Relaxed structures from a DFT study of CH3NC adsorbed on Co(0001)

They can include metastable forms and reference structures, such as a clean host or a free molecule. Learned potentials proposed many of the starting structures, and made any amorphous part.

A slab (C2Co64H3N, net moment 103.1 μB), relaxed in rev-vdW-DF2 with the first 32 atoms held:
70
Lattice="9.913 0 0 -4.9565 8.5849 0 0 0 22.5" pbc="T T F"
Co 0 1.431 6
Co 2.478 1.431 6
Co 4.957 1.431 6
Co 7.435 1.431 6
Co -1.239 3.577 6
Co 1.239 3.577 6
Co 3.717 3.577 6
Co 6.196 3.577 6
Co -2.478 5.723 6
Co 0 5.723 6
Co 2.478 5.723 6
Co 4.957 5.723 6
Co -3.717 7.87 6
Co -1.239 7.87 6
Co 1.239 7.87 6
Co 3.717 7.87 6
Co 1.239 0.715 8.001
Co 3.717 0.715 8.001
Co 6.196 0.715 8.001
Co 8.674 0.715 8.001
Co 0 2.862 8.001
Co 2.478 2.862 8.001
Co 4.957 2.862 8.001
Co 7.435 2.862 8.001
Co -1.239 5.008 8.001
Co 1.239 5.008 8.001
Co 3.717 5.008 8.001
Co 6.196 5.008 8.001
Co -2.478 7.154 8.001
Co 0 7.154 8.001
Co 2.478 7.154 8.001
Co 4.957 7.154 8.001
Co 0.007 1.427 10.041
Co 2.486 1.427 10.041
Co 4.963 1.427 10.04
Co 7.444 1.427 10.04
Co -1.231 3.573 10.037
Co 1.247 3.572 10.043
Co 3.725 3.573 10.037
Co 6.204 3.574 10.039
Co -2.469 5.72 10.038
Co 0.013 5.717 10.03
Co 2.482 5.721 10.034
Co 4.964 5.72 10.037
Co -3.71 7.867 10.037
Co -1.229 7.867 10.036
Co 3.721 7.865 10.039
Co 1.251 7.864 10.054
Co 1.245 0.71 11.983
Co 3.707 0.719 11.977
Co 6.197 0.735 12.012
Co 8.692 0.719 11.978
Co 0.002 2.863 11.982
Co 2.487 2.863 11.983
Co 4.96 2.864 11.975
Co 7.441 2.866 11.975
Co -1.232 5.011 11.974
Co 1.243 4.992 11.978
Co 3.719 5.014 11.973
Co 6.201 5.009 11.979
Co -0.016 7.146 12.018
Co -2.469 7.154 11.977
Co 4.956 7.151 11.975
Co 2.496 7.149 12.056
C 1.261 7.802 13.368
N 1.203 8.016 14.58
H 4.2 0.054 14.993
C 0.145 8.274 15.517
H -0.104 7.343 16.051
H 5.431 0.431 16.256

A slab (C2Co64H3N, net moment 103.1 μB), relaxed in rev-vdW-DF2 with the first 32 atoms held:
70
Lattice="9.913 0 0 -4.9565 8.5849 0 0 0 22.5" pbc="T T F"
Co 0 1.431 6
Co 2.478 1.431 6
Co 4.957 1.431 6
Co 7.435 1.431 6
Co -1.239 3.577 6
Co 1.239 3.577 6
Co 3.717 3.577 6
Co 6.196 3.577 6
Co -2.478 5.723 6
Co 0 5.723 6
Co 2.478 5.723 6
Co 4.957 5.723 6
Co -3.717 7.87 6
Co -1.239 7.87 6
Co 1.239 7.87 6
Co 3.717 7.87 6
Co 1.239 0.715 8.001
Co 3.717 0.715 8.001
Co 6.196 0.715 8.001
Co 8.674 0.715 8.001
Co 0 2.862 8.001
Co 2.478 2.862 8.001
Co 4.957 2.862 8.001
Co 7.435 2.862 8.001
Co -1.239 5.008 8.001
Co 1.239 5.008 8.001
Co 3.717 5.008 8.001
Co 6.196 5.008 8.001
Co -2.478 7.154 8.001
Co 0 7.154 8.001
Co 2.478 7.154 8.001
Co 4.957 7.154 8.001
Co 0.01 1.428 10.04
Co 2.49 1.423 10.046
Co 4.958 1.423 10.044
Co 7.44 1.425 10.041
Co -1.23 3.574 10.038
Co 1.248 3.573 10.033
Co 3.725 3.572 10.032
Co 6.205 3.573 10.03
Co -2.469 5.723 10.034
Co 0.008 5.724 10.042
Co 2.485 5.718 10.032
Co 4.965 5.72 10.033
Co -3.707 7.866 10.034
Co 1.242 7.862 10.044
Co 3.727 7.867 10.032
Co -1.236 7.864 10.057
Co 1.225 0.722 11.979
Co 6.224 0.724 11.986
Co 8.682 0.712 11.978
Co 0.013 2.863 11.978
Co 2.486 2.867 11.973
Co 4.968 2.887 11.965
Co 7.44 2.864 11.977
Co -1.235 4.985 11.978
Co 1.253 5.004 11.972
Co 3.723 5.005 11.973
Co 6.195 4.998 11.97
Co -2.546 7.11 12.034
Co 0.072 7.127 12.047
Co 2.511 7.143 11.967
Co 4.95 7.148 11.97
Co 3.739 0.782 12.051
C -1.434 7.752 13.265
N -0.372 8.367 13.672
C 5.069 0.053 15.026
H 6.03 0.575 14.961
H 4.339 0.684 15.553
H 0.243 7.687 15.563

A slab (C2Co64H3N, net moment 103.1 μB), relaxed in rev-vdW-DF2 with the first 32 atoms held:
70
Lattice="9.913 0 0 -4.9565 8.5849 0 0 0 22.5" pbc="T T F"
Co 0 1.431 6
Co 2.478 1.431 6
Co 4.957 1.431 6
Co 7.435 1.431 6
Co -1.239 3.577 6
Co 1.239 3.577 6
Co 3.717 3.577 6
Co 6.196 3.577 6
Co -2.478 5.723 6
Co 0 5.723 6
Co 2.478 5.723 6
Co 4.957 5.723 6
Co -3.717 7.87 6
Co -1.239 7.87 6
Co 1.239 7.87 6
Co 3.717 7.87 6
Co 1.239 0.715 8.001
Co 3.717 0.715 8.001
Co 6.196 0.715 8.001
Co 8.674 0.715 8.001
Co 0 2.862 8.001
Co 2.478 2.862 8.001
Co 4.957 2.862 8.001
Co 7.435 2.862 8.001
Co -1.239 5.008 8.001
Co 1.239 5.008 8.001
Co 3.717 5.008 8.001
Co 6.196 5.008 8.001
Co -2.478 7.154 8.001
Co 0 7.154 8.001
Co 2.478 7.154 8.001
Co 4.957 7.154 8.001
Co 0.007 1.426 10.032
Co 2.487 1.427 10.033
Co 4.965 1.43 10.034
Co 7.442 1.431 10.042
Co -1.237 3.569 10.044
Co 1.248 3.575 10.032
Co 3.727 3.573 10.034
Co -2.478 5.715 10.045
Co 0.005 5.718 10.041
Co 2.488 5.72 10.04
Co 4.969 5.715 10.046
Co -3.71 7.864 10.032
Co -1.23 7.866 10.03
Co 1.248 7.866 10.038
Co 3.726 7.865 10.033
Co 6.199 3.571 10.057
Co 1.244 0.713 11.973
Co 3.716 0.705 11.97
Co 6.2 0.693 11.978
Co 8.688 0.711 11.973
Co 4.887 2.816 12.034
Co 7.506 2.835 12.048
Co 0.032 2.851 11.967
Co 2.472 2.855 11.97
Co -1.21 5.016 11.986
Co 1.248 5.004 11.978
Co 3.703 5.014 11.979
Co -2.467 7.178 11.965
Co 0.005 7.156 11.977
Co 2.491 7.156 11.978
Co 4.964 7.159 11.974
Co 6.217 5.073 12.052
C 5.998 3.457 13.265
N 7.059 4.071 13.676
C -2.371 4.338 15.03
H -1.42 4.879 14.968
H 7.692 3.385 15.558
H 6.801 4.95 15.565

A slab (C2Co64H3N, net moment 103.1 μB), relaxed in rev-vdW-DF2 with the first 32 atoms held:
70
Lattice="9.913 0 0 -4.9565 8.5849 0 0 0 22.5" pbc="T T F"
Co 0 1.431 6
Co 2.478 1.431 6
Co 4.957 1.431 6
Co 7.435 1.431 6
Co -1.239 3.577 6
Co 1.239 3.577 6
Co 3.717 3.577 6
Co 6.196 3.577 6
Co -2.478 5.723 6
Co 0 5.723 6
Co 2.478 5.723 6
Co 4.957 5.723 6
Co -3.717 7.87 6
Co -1.239 7.87 6
Co 1.239 7.87 6
Co 3.717 7.87 6
Co 1.239 0.715 8.001
Co 3.717 0.715 8.001
Co 6.196 0.715 8.001
Co 8.674 0.715 8.001
Co 0 2.862 8.001
Co 2.478 2.862 8.001
Co 4.957 2.862 8.001
Co 7.435 2.862 8.001
Co -1.239 5.008 8.001
Co 1.239 5.008 8.001
Co 3.717 5.008 8.001
Co 6.196 5.008 8.001
Co -2.478 7.154 8.001
Co 0 7.154 8.001
Co 2.478 7.154 8.001
Co 4.957 7.154 8.001
Co 0.002 1.423 10.037
Co 2.486 1.427 10.032
Co 4.963 1.427 10.018
Co -1.232 3.572 10.036
Co 1.247 3.572 10.03
Co 3.724 3.572 10.032
Co 6.203 3.569 10.033
Co -2.469 5.718 10.037
Co 0.008 5.72 10.036
Co 2.486 5.725 10.037
Co 4.965 5.719 10.037
Co -3.709 7.864 10.037
Co -1.229 7.866 10.033
Co 7.442 1.422 10.057
Co 1.25 7.867 10.057
Co 3.724 7.866 10.052
Co 1.273 0.713 11.969
Co 3.716 0.709 11.968
Co 6.136 0.75 12.04
Co 8.738 0.726 12.05
Co 0.01 2.859 11.971
Co 2.483 2.858 11.974
Co 4.962 2.865 11.968
Co 7.447 2.878 11.984
Co -1.23 5.002 11.975
Co 1.247 4.999 11.97
Co 3.737 4.979 11.969
Co 6.208 5.001 11.974
Co -2.466 7.146 11.974
Co -0.009 7.135 11.984
Co 2.5 7.092 12.048
Co 4.99 7.135 11.983
C 7.238 0.112 13.291
N 3.335 8.085 13.705
H 4.777 7.242 14.962
C 3.832 7.79 15.046
H 8.954 0.148 15.588
H 3.093 7.173 15.58

A slab (C2Co64H3N, net moment 103.1 μB), relaxed in rev-vdW-DF2 with the first 32 atoms held:
70
Lattice="9.913 0 0 -4.9565 8.5849 0 0 0 22.5" pbc="T T F"
Co 0 1.431 6
Co 2.478 1.431 6
Co 4.957 1.431 6
Co 7.435 1.431 6
Co -1.239 3.577 6
Co 1.239 3.577 6
Co 3.717 3.577 6
Co 6.196 3.577 6
Co -2.478 5.723 6
Co 0 5.723 6
Co 2.478 5.723 6
Co 4.957 5.723 6
Co -3.717 7.87 6
Co -1.239 7.87 6
Co 1.239 7.87 6
Co 3.717 7.87 6
Co 1.239 0.715 8.001
Co 3.717 0.715 8.001
Co 6.196 0.715 8.001
Co 8.674 0.715 8.001
Co 0 2.862 8.001
Co 2.478 2.862 8.001
Co 4.957 2.862 8.001
Co 7.435 2.862 8.001
Co -1.239 5.008 8.001
Co 1.239 5.008 8.001
Co 3.717 5.008 8.001
Co 6.196 5.008 8.001
Co -2.478 7.154 8.001
Co 0 7.154 8.001
Co 2.478 7.154 8.001
Co 4.957 7.154 8.001
Co 0.009 1.433 10.043
Co 2.485 1.429 10.033
Co 4.963 1.427 10.032
Co 7.443 1.427 10.031
Co -1.227 3.571 10.044
Co 3.722 3.573 10.034
Co 6.202 3.575 10.031
Co -2.468 5.718 10.044
Co 0.012 5.716 10.044
Co 2.482 5.715 10.043
Co 4.962 5.721 10.038
Co -3.712 7.866 10.039
Co -1.234 7.866 10.031
Co 1.247 7.865 10.031
Co 3.724 7.866 10.031
Co 1.25 3.571 10.054
Co 1.246 0.692 11.978
Co 3.729 0.707 11.97
Co 6.2 0.713 11.971
Co 8.67 0.712 11.971
Co -0.061 2.836 12.044
Co 2.553 2.818 12.036
Co 4.97 2.856 11.97
Co 7.411 2.852 11.966
Co -1.255 5.017 11.99
Co 3.741 5.014 11.978
Co 6.197 5.005 11.979
Co 1.231 5.075 12.043
Co -2.474 7.155 11.979
Co -0.004 7.18 11.966
Co 2.48 7.159 11.971
Co 4.953 7.156 11.977
C 1.428 3.469 13.255
N 0.372 4.082 13.677
C -0.096 4.35 15.037
H -1.041 4.903 14.987
H -0.251 3.397 15.562
H 0.655 4.953 15.569
